Relaxed structures from a DFT study of Cl at the coincidence interface of Cu(111) with Al-terminated α-Al2O3(0001)

They can include metastable forms and reference structures, such as a clean host or a free molecule. Learned potentials proposed many of the starting structures, and made any amorphous part.

A slab (Al32Cu95O48), relaxed in r2SCAN with the first 29 atoms held:
175
Lattice="8.8491 2.1896 0 -6.3208 6.5688 0 0 0 36.88" pbc="T T F"
O 0.33 1.472 13.375
O -2.054 2.278 13.415
O 4.767 2.576 13.393
O 2.378 3.343 13.393
O -0.175 3.919 13.4
O -2.837 4.761 13.4
O 4.237 5.027 13.393
O -5.208 5.547 13.375
O 1.584 5.838 13.415
O -0.777 6.645 13.4
O -3.318 7.209 13.415
O 1.09 8.306 13.375
Al 1.89 1.812 13.943
Al 6.336 2.918 13.943
Al -1.263 5.108 13.944
Al 3.155 6.215 13.943
Cu -2.489 2.88 16.008
Cu 0.013 2.957 16.011
Cu -3.764 5.079 16.011
Cu 1.28 5.161 16.008
Cu -2.579 7.284 16.008
Cu -0.038 7.289 16.011
Cu 1.235 0.764 16.216
Cu 2.517 2.939 16.158
Cu 5.047 2.898 16.158
Cu 7.571 2.875 16.216
Cu 3.818 5.109 16.158
Cu 2.575 7.307 16.216
Cu -1.263 5.108 16.338
Al -3.159 3.283 6.502
Al 1.266 4.379 6.502
Al -6.319 6.568 6.502
Al -1.895 7.663 6.502
O -1.109 1.205 6.767
O 3.316 2.299 6.768
O 0.777 2.815 6.768
O -1.56 3.643 6.769
O 5.201 3.909 6.768
O -4.268 4.488 6.768
O 2.864 4.737 6.768
O 0.155 5.583 6.769
O -2.383 6.099 6.769
O -4.72 6.927 6.767
O 2.041 7.194 6.767
O -0.297 8.021 6.768
Al 1.898 1.824 7.719
Al 6.322 2.919 7.719
Al -1.263 5.108 7.721
Al 3.162 6.203 7.719
Al -0.631 2.554 7.956
Al 3.794 3.649 7.956
Al -3.791 5.838 7.956
Al 0.633 6.933 7.956
O 2.886 0.793 8.976
O 0.511 1.485 8.973
O 7.309 1.888 8.973
O 4.935 2.58 8.976
O 2.298 3.195 8.976
O -0.276 4.077 8.977
O 6.721 4.29 8.975
O -2.649 4.77 8.977
O 4.149 5.171 8.976
O 1.775 5.863 8.975
O -0.862 6.478 8.977
O 3.562 7.573 8.973
Al -3.159 3.284 9.88
Al 1.265 4.378 9.88
Al -6.319 6.568 9.874
Al -1.894 7.663 9.88
Al 1.899 1.825 10.304
Al 6.321 2.919 10.304
Al -1.263 5.108 10.307
Al 3.163 6.201 10.304
O -0.982 1.035 11.195
O 3.445 2.126 11.205
O 0.86 3.013 11.197
O -1.775 3.619 11.205
O 5.287 4.108 11.204
O -4.139 4.317 11.197
O 2.65 4.712 11.204
O 0.284 5.409 11.205
O -2.297 6.297 11.205
O -4.931 6.902 11.195
O 2.124 7.388 11.195
O -0.51 7.995 11.197
Al -0.633 2.554 12.205
Al 3.794 3.649 12.213
Al -3.79 5.84 12.205
Al 0.634 6.931 12.205
Al -6.319 6.568 12.438
Al 4.432 1.099 12.452
Al 1.266 4.37 12.452
Al 5.683 5.477 12.452
Cu -1.249 2.212 18.142
Cu -3.775 6.54 18.141
Cu 1.237 6.563 18.142
Cu 1.249 2.203 18.184
Cu 3.777 2.18 18.159
Cu 6.317 2.162 18.184
Cu -2.557 4.338 18.184
Cu 0.049 4.369 18.184
Cu 2.534 4.393 18.16
Cu 5.071 4.363 18.16
Cu -1.28 6.609 18.186
Cu 3.817 6.572 18.184
Cu 2.53 8.755 18.236
Cu 2.522 1.44 20.213
Cu -0.002 1.46 20.247
Cu 5.048 1.461 20.241
Cu -1.259 3.643 20.221
Cu 1.278 3.64 20.241
Cu 3.793 3.639 20.224
Cu 6.332 3.637 20.215
Cu -5.048 5.825 20.246
Cu -2.528 5.822 20.221
Cu -0.006 5.832 20.223
Cu 2.524 5.839 20.215
Cu 5.05 5.816 20.24
Cu 1.257 8.012 20.245
Cu 1.259 0.716 22.304
Cu -2.525 2.904 22.285
Cu -0.002 2.915 22.298
Cu 2.526 2.902 22.292
Cu 5.057 2.911 22.293
Cu 7.584 2.907 22.304
Cu -3.791 5.092 22.298
Cu -1.268 5.097 22.293
Cu 1.259 5.106 22.286
Cu 3.784 5.099 22.292
Cu -2.539 7.281 22.285
Cu -0.011 7.285 22.297
Cu 2.523 7.289 22.304
Cu 3.786 2.169 24.343
Cu 2.516 4.368 24.344
Cu 5.054 4.369 24.343
Cu -1.261 2.178 24.365
Cu 1.252 2.175 24.358
Cu 6.317 2.172 24.358
Cu -2.528 4.36 24.359
Cu -0.007 4.375 24.359
Cu -3.804 6.545 24.365
Cu -1.28 6.551 24.359
Cu 1.251 6.564 24.366
Cu 3.787 6.56 24.358
Cu 2.521 8.745 24.389
Cu 2.517 1.43 26.4
Cu 5.043 1.434 26.403
Cu -1.262 3.63 26.43
Cu 1.253 3.634 26.405
Cu 3.783 3.628 26.382
Cu 6.321 3.63 26.4
Cu -2.541 5.806 26.429
Cu -0.016 5.827 26.43
Cu 2.512 5.824 26.401
Cu 5.053 5.816 26.405
Cu -0.001 1.444 26.455
Cu -5.066 5.808 26.454
Cu 1.246 8.012 26.455
Cu 2.484 2.866 28.419
Cu 5.09 2.878 28.417
Cu 3.777 5.129 28.419
Cu 1.264 0.69 28.501
Cu -2.512 2.905 28.475
Cu 0.003 2.911 28.506
Cu 7.585 2.91 28.503
Cu -3.793 5.068 28.503
Cu -1.273 5.085 28.484
Cu 1.234 5.102 28.475
Cu -2.541 7.246 28.473
Cu -0.027 7.276 28.504
Cu 2.502 7.275 28.501
Cu 3.799 2.2 30.353
Cu 2.544 4.321 30.354
Cu 5.01 4.346 30.353
Cu 3.785 3.622 32.243

A slab (Al32ClCu94O48), relaxed in r2SCAN with the first 29 atoms held:
175
Lattice="8.8491 2.1896 0 -6.3208 6.5688 0 0 0 36.88" pbc="T T F"
O 0.33 1.472 13.375
O -2.054 2.278 13.415
O 4.767 2.576 13.393
O 2.378 3.343 13.393
O -0.175 3.919 13.4
O -2.837 4.761 13.4
O 4.237 5.027 13.393
O -5.208 5.547 13.375
O 1.584 5.838 13.415
O -0.777 6.645 13.4
O -3.318 7.209 13.415
O 1.09 8.306 13.375
Al 1.89 1.812 13.943
Al 6.336 2.918 13.943
Al -1.263 5.108 13.944
Al 3.155 6.215 13.943
Cu -2.489 2.88 16.008
Cu 0.013 2.957 16.011
Cu -3.764 5.079 16.011
Cu 1.28 5.161 16.008
Cu -2.579 7.284 16.008
Cu -0.038 7.289 16.011
Cu 1.235 0.764 16.216
Cu 2.517 2.939 16.158
Cu 5.047 2.898 16.158
Cu 7.571 2.875 16.216
Cu 3.818 5.109 16.158
Cu 2.575 7.307 16.216
Cu -1.263 5.108 16.338
Al 0.001 0 6.501
Al -3.159 3.284 6.5
Al 1.265 4.379 6.501
Al -1.895 7.663 6.5
O -1.109 1.205 6.766
O 3.316 2.3 6.766
O 0.777 2.815 6.766
O -1.56 3.643 6.767
O 5.201 3.91 6.766
O -4.268 4.489 6.767
O 2.864 4.737 6.766
O 0.155 5.584 6.767
O -2.383 6.099 6.767
O -4.72 6.927 6.766
O 2.041 7.194 6.766
O -0.297 8.021 6.766
Al 1.898 1.824 7.718
Al 6.322 2.919 7.718
Al -1.263 5.109 7.72
Al 3.162 6.203 7.718
Al -0.631 2.554 7.954
Al 3.794 3.649 7.954
Al -3.791 5.838 7.954
Al 0.633 6.933 7.954
O 2.886 0.793 8.974
O 0.511 1.485 8.972
O 7.309 1.888 8.972
O 4.935 2.58 8.975
O 2.298 3.195 8.975
O -0.276 4.077 8.976
O 6.721 4.29 8.974
O -2.649 4.77 8.976
O 4.149 5.171 8.975
O 1.775 5.863 8.974
O -0.863 6.479 8.976
O 3.561 7.573 8.972
Al -3.159 3.284 9.879
Al 1.265 4.378 9.879
Al -6.319 6.568 9.873
Al -1.894 7.663 9.879
Al 1.899 1.826 10.303
Al 6.32 2.919 10.303
Al -1.263 5.109 10.306
Al 3.162 6.202 10.303
O -0.982 1.035 11.194
O 3.445 2.126 11.203
O 0.86 3.013 11.196
O -1.775 3.619 11.204
O 5.287 4.108 11.203
O -4.139 4.318 11.196
O 2.65 4.712 11.203
O 0.284 5.41 11.204
O -2.297 6.297 11.204
O -4.931 6.902 11.194
O 2.124 7.389 11.194
O -0.51 7.995 11.196
Al -0.633 2.554 12.204
Al 3.794 3.649 12.213
Al -3.79 5.84 12.204
Al 0.634 6.931 12.204
Al -6.319 6.568 12.437
Al 4.433 1.099 12.451
Al 1.266 4.37 12.451
Al 5.683 5.476 12.451
Cu -1.249 2.212 18.144
Cu -3.775 6.539 18.141
Cu 1.235 6.564 18.143
Cu 1.249 2.202 18.186
Cu 3.776 2.178 18.161
Cu 6.315 2.162 18.183
Cu -2.556 4.339 18.185
Cu 0.048 4.367 18.184
Cu 2.532 4.393 18.156
Cu 5.071 4.364 18.159
Cu -1.28 6.609 18.188
Cu 3.816 6.571 18.186
Cu 2.53 8.754 18.233
Cu 2.52 1.437 20.217
Cu -0.003 1.457 20.245
Cu 5.048 1.461 20.245
Cu -1.259 3.645 20.226
Cu 1.277 3.64 20.24
Cu 3.791 3.64 20.218
Cu 6.329 3.638 20.215
Cu -5.05 5.827 20.245
Cu -2.529 5.822 20.227
Cu -0.009 5.831 20.224
Cu 2.52 5.836 20.213
Cu 5.05 5.818 20.241
Cu 1.255 8.013 20.246
Cu 1.256 0.716 22.31
Cu -2.527 2.908 22.285
Cu -0.001 2.913 22.297
Cu 2.527 2.9 22.288
Cu 5.051 2.917 22.294
Cu 7.58 2.912 22.304
Cu -3.793 5.095 22.3
Cu -1.268 5.102 22.305
Cu 1.257 5.101 22.289
Cu 3.783 5.099 22.284
Cu -2.535 7.284 22.295
Cu -0.013 7.284 22.3
Cu 2.522 7.286 22.297
Cu 6.307 2.173 24.35
Cu 2.52 4.361 24.335
Cu 5.049 4.375 24.346
Cu -1.264 2.189 24.366
Cu 1.26 2.171 24.357
Cu 3.788 2.171 24.36
Cu -2.531 4.365 24.36
Cu -0.005 4.37 24.366
Cu -3.798 6.55 24.366
Cu -1.276 6.555 24.384
Cu 1.248 6.557 24.361
Cu 3.786 6.557 24.355
Cu 2.505 8.733 24.377
Cu -0.006 1.439 26.41
Cu 2.54 1.421 26.431
Cu 1.261 3.622 26.4
Cu 3.788 3.627 26.397
Cu 6.32 3.629 26.381
Cu -5.061 5.83 26.421
Cu -0.024 5.83 26.449
Cu 2.517 5.816 26.384
Cu 5.061 5.829 26.41
Cu 5.035 1.429 26.457
Cu -1.263 3.653 26.458
Cu -2.537 5.829 26.451
Cu 1.215 7.996 26.457
Cu 2.546 2.85 28.416
Cu 5.066 2.914 28.411
Cu 1.251 5.09 28.422
Cu 3.815 5.121 28.428
Cu 1.243 0.721 28.453
Cu -2.523 2.913 28.464
Cu -0.014 2.866 28.503
Cu 7.6 2.899 28.47
Cu -1.289 5.046 28.53
Cu -3.825 5.094 28.451
Cu 2.533 7.31 28.464
Cu 0.02 7.313 28.593
Cl -1.466 6.561 30.197
Cu 1.393 3.622 30.342
Cu 6.26 3.638 30.332
Cu 2.535 5.776 30.342
Cu 3.836 3.708 30.369

A slab (Al32Cu95O48), relaxed in r2SCAN with the first 29 atoms held:
175
Lattice="8.8491 2.1896 0 -6.3208 6.5688 0 0 0 36.88" pbc="T T F"
O 0.33 1.472 13.375
O -2.054 2.278 13.415
O 4.767 2.576 13.393
O 2.378 3.343 13.393
O -0.175 3.919 13.4
O -2.837 4.761 13.4
O 4.237 5.027 13.393
O -5.208 5.547 13.375
O 1.584 5.838 13.415
O -0.777 6.645 13.4
O -3.318 7.209 13.415
O 1.09 8.306 13.375
Al 1.89 1.812 13.943
Al 6.336 2.918 13.943
Al -1.263 5.108 13.944
Al 3.155 6.215 13.943
Cu -2.489 2.88 16.008
Cu 0.013 2.957 16.011
Cu -3.764 5.079 16.011
Cu 1.28 5.161 16.008
Cu -2.579 7.284 16.008
Cu -0.038 7.289 16.011
Cu 1.235 0.764 16.216
Cu 2.517 2.939 16.158
Cu 5.047 2.898 16.158
Cu 7.571 2.875 16.216
Cu 3.818 5.109 16.158
Cu 2.575 7.307 16.216
Cu -1.263 5.108 16.338
Al -3.159 3.283 6.499
Al 1.265 4.379 6.5
Al -6.319 6.568 6.5
Al -1.895 7.663 6.5
O -1.109 1.205 6.765
O 3.316 2.299 6.766
O 0.777 2.815 6.766
O -1.56 3.643 6.767
O 5.201 3.909 6.766
O -4.268 4.488 6.766
O 2.864 4.737 6.766
O 0.155 5.583 6.767
O -2.383 6.099 6.767
O -4.721 6.927 6.765
O 2.041 7.194 6.765
O -0.297 8.021 6.766
Al 1.898 1.824 7.717
Al 6.322 2.919 7.717
Al -1.263 5.108 7.719
Al 3.162 6.203 7.717
Al -0.631 2.554 7.953
Al 3.794 3.649 7.954
Al -3.791 5.838 7.953
Al 0.633 6.933 7.953
O 2.886 0.793 8.973
O 0.511 1.485 8.971
O 7.309 1.888 8.971
O 4.935 2.58 8.974
O 2.298 3.195 8.974
O -0.276 4.077 8.975
O 6.721 4.29 8.973
O -2.649 4.77 8.975
O 4.149 5.171 8.974
O 1.775 5.863 8.973
O -0.863 6.478 8.975
O 3.561 7.573 8.971
Al -3.159 3.284 9.878
Al 1.265 4.378 9.878
Al -6.319 6.568 9.872
Al -1.894 7.663 9.878
Al 1.899 1.825 10.302
Al 6.32 2.919 10.302
Al -1.263 5.108 10.305
Al 3.162 6.201 10.302
O -0.982 1.035 11.193
O 3.445 2.126 11.203
O 0.86 3.013 11.195
O -1.775 3.619 11.204
O 5.287 4.108 11.203
O -4.139 4.317 11.195
O 2.65 4.712 11.203
O 0.284 5.409 11.204
O -2.297 6.297 11.204
O -4.931 6.902 11.193
O 2.124 7.388 11.193
O -0.51 7.995 11.195
Al -0.633 2.554 12.204
Al 3.794 3.649 12.213
Al -3.79 5.84 12.204
Al 0.635 6.931 12.204
Al -6.319 6.568 12.437
Al 4.432 1.099 12.451
Al 1.267 4.37 12.451
Al 5.683 5.476 12.451
Cu -1.248 2.213 18.144
Cu -3.774 6.54 18.142
Cu 1.236 6.563 18.142
Cu 1.25 2.203 18.185
Cu 3.778 2.179 18.159
Cu 6.317 2.163 18.185
Cu -2.557 4.338 18.184
Cu 0.049 4.368 18.184
Cu 2.533 4.393 18.158
Cu 5.072 4.364 18.159
Cu -1.28 6.609 18.186
Cu 3.817 6.572 18.186
Cu 2.53 8.754 18.234
Cu 2.524 1.44 20.215
Cu 0 1.458 20.245
Cu 5.05 1.46 20.243
Cu -1.258 3.644 20.225
Cu 1.279 3.64 20.242
Cu 3.793 3.639 20.22
Cu 6.331 3.639 20.216
Cu -5.048 5.828 20.245
Cu -2.527 5.823 20.227
Cu -0.006 5.83 20.224
Cu 2.524 5.838 20.214
Cu 5.052 5.818 20.241
Cu 1.258 8.012 20.244
Cu 1.263 0.718 22.306
Cu -2.526 2.908 22.289
Cu 0.001 2.913 22.297
Cu 2.53 2.901 22.292
Cu 5.054 2.913 22.293
Cu 7.583 2.908 22.298
Cu -3.792 5.094 22.299
Cu -1.266 5.098 22.302
Cu 1.26 5.102 22.29
Cu 3.785 5.098 22.288
Cu -2.533 7.283 22.293
Cu -0.009 7.283 22.298
Cu 2.526 7.286 22.301
Cu 2.522 4.364 24.345
Cu 5.05 4.37 24.347
Cu -1.263 2.179 24.357
Cu 1.259 2.176 24.364
Cu 3.789 2.174 24.359
Cu 6.312 2.175 24.354
Cu -2.53 4.364 24.363
Cu -0.003 4.369 24.363
Cu -3.796 6.55 24.368
Cu -1.274 6.554 24.373
Cu 1.255 6.56 24.363
Cu 3.788 6.555 24.363
Cu 2.52 8.744 24.368
Cu -0.006 1.441 26.432
Cu 2.524 1.432 26.415
Cu 5.055 1.438 26.427
Cu -1.262 3.627 26.426
Cu 1.258 3.628 26.418
Cu 3.786 3.634 26.409
Cu 6.317 3.633 26.398
Cu -5.069 5.821 26.43
Cu -2.537 5.811 26.438
Cu -0.008 5.824 26.428
Cu 2.517 5.814 26.407
Cu 5.055 5.82 26.414
Cu 1.25 8.014 26.43
Cu 2.524 2.844 28.446
Cu 5.058 2.858 28.45
Cu 3.823 5.12 28.441
Cu 1.256 0.709 28.496
Cu -2.523 2.927 28.465
Cu -0.037 2.878 28.52
Cu 7.596 2.89 28.487
Cu -3.803 5.104 28.489
Cu -1.275 5.09 28.489
Cu 1.216 5.103 28.458
Cu -2.528 7.26 28.48
Cu 0.006 7.278 28.516
Cu 2.525 7.304 28.481
Cu 6.241 3.657 30.335
Cu 1.355 3.636 30.364
Cu 3.808 3.668 30.377
Cu 2.537 5.759 30.354
